Relaxed crystal structures

MnFeSi4 (P4/mmm), relaxed in r2SCAN:
{"group": "P4/mmm", "cell": {"a": 2.713, "c": 10.212}, "sites": [["Mn", "1a", 0, 0, 0], ["Fe", "1b", 0, 0, 0.5], ["Si", "2h", 0.5, 0.5, 0.1358], ["Si", "2h", 0.5, 0.5, 0.3656]]}

CrMnSi4 (P6222), relaxed in r2SCAN:
{"group": "P6_222", "cell": {"a": 4.355, "c": 12.711}, "sites": [["Cr", "3c", 0.5, 0, 0], ["Mn", "3d", 0.5, 0, 0.5], ["Si", "6i", 0.1675, 0.335, 0], ["Si", "6j", 0.1669, 0.3338, 0.5]]}

CrMnSi4 (F222), relaxed in r2SCAN:
{"group": "F222", "cell": {"a": 7.518, "b": 4.304, "c": 8.571}, "sites": [["Cr", "4a", 0, 0, 0], ["Mn", "4c", 0.25, 0.25, 0.25], ["Si", "8e", 0.3321, 0, 0], ["Si", "8j", 0.5834, 0.25, 0.25]]}

CrMnSi4 (Cmmm), relaxed in r2SCAN:
{"group": "Cmmm", "cell": {"a": 7.382, "b": 4.344, "c": 4.336}, "sites": [["Cr", "2a", 0, 0, 0], ["Mn", "2c", 0.5, 0, 0.5], ["Si", "4g", 0.3357, 0, 0], ["Si", "4h", 0.162, 0, 0.5]]}

CrMnSi4 (P6222), relaxed in r2SCAN:
{"group": "P6_222", "cell": {"a": 4.311, "c": 12.926}, "sites": [["Mn", "3a", 0, 0, 0], ["Cr", "3d", 0.5, 0, 0.5], ["Si", "6i", 0.3328, 0.6656, 0], ["Si", "6j", 0.1638, 0.3276, 0.5]]}

VFeSi4 (P6222), relaxed in r2SCAN:
{"group": "P6_222", "cell": {"a": 4.415, "c": 12.757}, "sites": [["V", "3c", 0.5, 0, 0], ["Fe", "3d", 0.5, 0, 0.5], ["Si", "6i", 0.1677, 0.3354, 0], ["Si", "6j", 0.164, 0.328, 0.5]]}

CrMnSi4 (P2), relaxed in r2SCAN:
{"group": "P2", "cell": {"a": 4.347, "b": 7.524, "c": 6.363, "beta": 89.93}, "sites": [["Mn", "1c", 0.5, 0, 0], ["Cr", "1a", 0, 0.5062, 0], ["Mn", "2e", 0.2419, 0.2594, 0.3302], ["Cr", "2e", 0.7488, 0.7563, 0.3351], ["Si", "1c", 0.5, 0.3349, 0], ["Si", "1c", 0.5, 0.6702, 0], ["Si", "1a", 0, 0.1713, 0], ["Si", "1a", 0, 0.8397, 0], ["Si", "2e", 0.2486, 0.5899, 0.3324], ["Si", "2e", 0.2475, 0.9256, 0.3324], ["Si", "2e", 0.743, 0.0928, 0.3338], ["Si", "2e", 0.7456, 0.4226, 0.3348]]}

CrMnSi4 (C222), relaxed in r2SCAN:
{"group": "C222", "cell": {"a": 4.35, "b": 7.541, "c": 12.684}, "sites": [["Mn", "2a", 0, 0, 0], ["Cr", "2d", 0, 0, 0.5], ["Mn", "4k", 0.25, 0.25, 0.8285], ["Cr", "4k", 0.25, 0.25, 0.3341], ["Si", "4g", 0, 0.3315, 0], ["Si", "4h", 0, 0.3338, 0.5], ["Si", "8l", 0.2506, 0.5831, 0.8336], ["Si", "8l", 0.2497, 0.5829, 0.3339]]}

CrMnSi4 (P6222), relaxed in r2SCAN:
{"group": "P6_222", "cell": {"a": 4.349, "c": 25.406}, "sites": [["Mn", "6f", 0.5, 0, 0.1229], ["Cr", "6f", 0.5, 0, 0.3747], ["Si", "12k", 0.1687, 0.3351, 0.1254], ["Si", "12k", 0.1655, 0.3321, 0.3748]]}

FeCoSi4 (Cmce), relaxed in r2SCAN:
{"group": "Cmce", "cell": {"a": 10.049, "b": 7.682, "c": 7.777}, "sites": [["Fe", "8d", 0.2251, 0, 0], ["Co", "8f", 0.5, 0.294, 0.1961], ["Si", "16g", 0.1279, 0.2692, 0.0415], ["Si", "16g", 0.3726, 0.0348, 0.2314]]}

MnNiSi4 (P4/mmm), relaxed in r2SCAN:
{"group": "P4/mmm", "cell": {"a": 3.797, "c": 5.571}, "sites": [["Mn", "1a", 0, 0, 0], ["Ni", "1d", 0.5, 0.5, 0.5], ["Si", "4i", 0, 0.5, 0.2571]]}

CrMnSi4 (P6222), relaxed in r2SCAN:
{"group": "P6_222", "cell": {"a": 8.714, "c": 6.35}, "sites": [["Mn", "6g", 0.2504, 0, 0], ["Cr", "6i", 0.2502, 0.5004, 0], ["Si", "6i", 0.0838, 0.1676, 0], ["Si", "6i", 0.5836, 0.1672, 0], ["Si", "12k", 0.0828, 0.6666, -0.0002]]}

CrMnSi4 (P4/mmm), relaxed in r2SCAN:
{"group": "P4/mmm", "cell": {"a": 3.067, "c": 7.384}, "sites": [["Cr", "1a", 0, 0, 0], ["Mn", "1d", 0.5, 0.5, 0.5], ["Si", "2g", 0, 0, 0.3391], ["Si", "2h", 0.5, 0.5, 0.1645]]}
